Relaxed crystal structures

BaSr2Ag3P3 (P63/mcm), relaxed in r2SCAN:
{"group": "P6_3/mcm", "cell": {"a": 7.694, "c": 8.541}, "sites": [["Ba", "2b", 0, 0, 0], ["Sr", "4d", "1/3", "2/3", 0], ["Ag", "6g", 0.3366, 0, 0.25], ["P", "6g", 0.663, 0, 0.25]]}

BaSr2Ag3P3 (P-62m), relaxed in r2SCAN:
{"group": "P-62m", "cell": {"a": 7.623, "c": 4.388}, "sites": [["Ba", "1a", 0, 0, 0], ["Sr", "2c", "1/3", "2/3", 0], ["Ag", "3g", 0.3369, 0, 0.5], ["P", "3g", 0.6637, 0, 0.5]]}

BaSr2Ag3P3 (P63/mmc), relaxed in r2SCAN:
{"group": "P6_3/mmc", "cell": {"a": 4.439, "c": 25.568}, "sites": [["Ba", "2a", 0, 0, 0], ["Sr", "4e", 0, 0, 0.1691], ["Ag", "2c", "1/3", "2/3", 0.25], ["P", "2d", "1/3", "2/3", 0.75], ["P", "4f", "1/3", "2/3", 0.0881], ["Ag", "4f", "1/3", "2/3", 0.9104]]}

BaSr2Ag3P3 (P6322), relaxed in r2SCAN:
{"group": "P6_322", "cell": {"a": 7.693, "c": 8.55}, "sites": [["Ba", "2c", "1/3", "2/3", 0.25], ["Sr", "2b", 0, 0, 0.25], ["Sr", "2d", "1/3", "2/3", 0.75], ["Ag", "6g", 0.3315, 0, 0], ["P", "6g", 0.6688, 0, 0]]}
